Relaxed crystal structures

As4Se3 (Pnma), relaxed in r2SCAN:
{"group": "Pnma", "cell": {"a": 9.745, "b": 8.28, "c": 10.828}, "sites": [["As", "4c", 0.0124, 0.25, 0.0893], ["As", "4c", 0.1696, 0.25, 0.5614], ["As", "8d", 0.1529, 0.5997, 0.7799], ["Se", "4c", 0.409, 0.25, 0.6073], ["Se", "8d", 0.1678, 0.0328, 0.4166]]}

P4S3 (Pnma), relaxed in HSE06+D3:
{"group": "Pnma", "cell": {"a": 8.808, "b": 7.289, "c": 9.924}, "sites": [["P", "4c", 0.0106, 0.25, 0.0939], ["P", "4c", 0.1781, 0.25, 0.5569], ["P", "8d", 0.1575, 0.5976, 0.7819], ["S", "4c", 0.4129, 0.25, 0.5981], ["S", "8d", 0.1722, 0.0304, 0.4191]]}
